Relaxed structures: P63mc CdBr2(0001) [4H polytype] on F-43m InP(111)B

4 cells of CdBr2(0001) on 4 of InP(111)B, with [2-1-10] along [10-1]; the film is strained by +4.3% and +4.3% in the plane and −3.4% along its normal. The learned potential PET-MAD placed the film on the substrate, for up to three pairs of terminations. DFT then relaxed up to 6 Å on each side of the interface, with the rest of the substrate held and the rest of the film rigid, and the same atoms of each slab alone.

The strained slab of P63mc CdBr2(0001) [4H polytype] alone (32 Br and 16 Cd atoms), relaxed in r2SCAN+rVV10:
48
Lattice="8.3241 0 0 -4.162 7.2089 0 0 0 34.56" pbc="T T F"
Br -0.008 2.583 6.678
Br 4.155 2.584 6.682
Br -2.089 6.186 6.684
Br 2.072 6.186 6.683
Cd 2.074 1.384 8.166
Cd 6.238 1.383 8.161
Cd -0.006 4.985 8.162
Cd 4.156 4.987 8.163
Br -0.008 0.18 9.646
Br 4.155 0.179 9.642
Br -2.09 3.785 9.644
Br 2.074 3.786 9.647
Br 2.072 1.381 12.739
Br 6.234 1.381 12.739
Br -0.009 4.986 12.739
Br 4.153 4.986 12.739
Cd -0.009 2.582 14.227
Cd 4.153 2.582 14.227
Cd -2.09 6.187 14.227
Cd 2.072 6.187 14.227
Br -0.009 0.178 15.722
Br 4.153 0.178 15.722
Br -2.09 3.783 15.722
Br 2.072 3.783 15.722
Br 2.069 1.383 18.83
Br 6.231 1.383 18.83
Br -0.012 4.987 18.83
Br 4.15 4.987 18.83
Cd -0.011 0.18 20.321
Cd 4.151 0.18 20.321
Cd -2.092 3.785 20.321
Cd 2.07 3.785 20.321
Br -0.011 2.583 21.817
Br 4.151 2.583 21.817
Br -2.092 6.187 21.817
Br 2.07 6.187 21.817
Br 2.068 1.377 24.919
Br 6.23 1.377 24.919
Br -0.013 4.981 24.919
Br 4.149 4.981 24.919
Cd -0.012 2.578 26.402
Cd 4.15 2.578 26.402
Cd -2.093 6.182 26.402
Cd 2.069 6.182 26.402
Br -0.013 0.175 27.882
Br 4.149 0.175 27.882
Br -2.094 3.78 27.882
Br 2.068 3.78 27.882

The interface (32 Br, 16 Cd, 28 In and 28 P atoms), relaxed in r2SCAN+rVV10:
104
Lattice="8.3241 0 0 -4.162 7.2089 0 0 0 60.48" pbc="T T F"
P -2.079 6.01 6.513
In -2.077 3.839 8.082
In -3.952 7.098 8.088
In -0.203 7.091 8.089
P 6.247 1.202 8.671
In 2.088 3.614 8.973
P 2.087 1.191 9.262
P -0.014 4.817 9.262
P 4.189 4.822 9.263
In 6.242 1.203 11.451
In 2.081 1.203 11.788
In 0.002 4.806 11.787
In 4.161 4.806 11.789
P 0 2.403 12.548
P 4.162 2.403 12.548
P -2.081 6.007 12.548
P 2.081 6.007 12.548
In 0 2.403 15.097
In 4.162 2.403 15.097
In -2.081 6.007 15.097
In 2.081 6.007 15.097
P 0 0 15.946
P 4.162 0 15.946
P -2.081 3.604 15.946
P 2.081 3.604 15.946
In 0 0 18.495
In 4.162 0 18.495
In -2.081 3.604 18.495
In 2.081 3.604 18.495
P 2.081 1.202 19.344
P 6.243 1.202 19.344
P 0 4.806 19.344
P 4.162 4.806 19.344
In 2.081 1.202 21.893
In 6.243 1.202 21.893
In 0 4.806 21.893
In 4.162 4.806 21.893
P 0 2.403 22.743
P 4.162 2.403 22.743
P -2.081 6.007 22.743
P 2.081 6.007 22.743
In -0.012 2.383 25.292
In 4.15 2.406 25.305
In -2.108 6.019 25.292
In 2.087 6.021 25.292
P 8.314 0 26.108
P -2.058 3.625 26.158
P 2.035 3.626 26.151
P -0.01 7.173 26.157
In 8.307 0 28.658
In 4.142 0.481 28.666
In 2.473 3.369 28.658
In 5.81 3.368 28.665
P 1.993 1.171 29.749
P 6.294 1.163 29.748
P 4.138 4.882 29.748
Br 2.021 3.618 32.776
Br 6.229 3.616 32.778
Br -0.035 7.177 32.777
Br 4.128 7.207 32.797
Cd 4.122 2.4 34.223
Cd -0.038 2.404 34.269
Cd -2.118 6.005 34.271
Cd 2.044 6.005 34.27
Br 2.054 1.209 35.73
Br 6.188 1.21 35.728
Br 4.122 4.787 35.73
Br -0.039 4.806 35.753
Br 2.036 3.603 38.813
Br 6.198 3.603 38.813
Br -0.045 7.208 38.813
Br 4.117 7.208 38.813
Cd 2.036 1.2 40.302
Cd 6.198 1.2 40.302
Cd -0.045 4.804 40.302
Cd 4.117 4.804 40.302
Br -0.045 2.401 41.796
Br 4.117 2.401 41.796
Br -2.126 6.005 41.796
Br 2.036 6.005 41.796
Br 4.115 0 44.904
Br 8.277 0 44.904
Br 2.034 3.604 44.904
Br 6.196 3.604 44.904
Cd -0.047 2.402 46.395
Cd 4.115 2.402 46.395
Cd -2.128 6.007 46.395
Cd 2.034 6.007 46.395
Br 2.034 1.2 47.891
Br 6.196 1.2 47.891
Br -0.047 4.805 47.891
Br 4.115 4.805 47.891
Br 2.032 3.599 50.993
Br 6.194 3.599 50.993
Br -0.049 7.204 50.993
Br 4.113 7.204 50.993
Cd 2.033 1.196 52.476
Cd 6.195 1.196 52.476
Cd -0.048 4.8 52.476
Cd 4.114 4.8 52.476
Br -0.049 2.397 53.956
Br 4.113 2.397 53.956
Br -2.13 6.002 53.956
Br 2.032 6.002 53.956
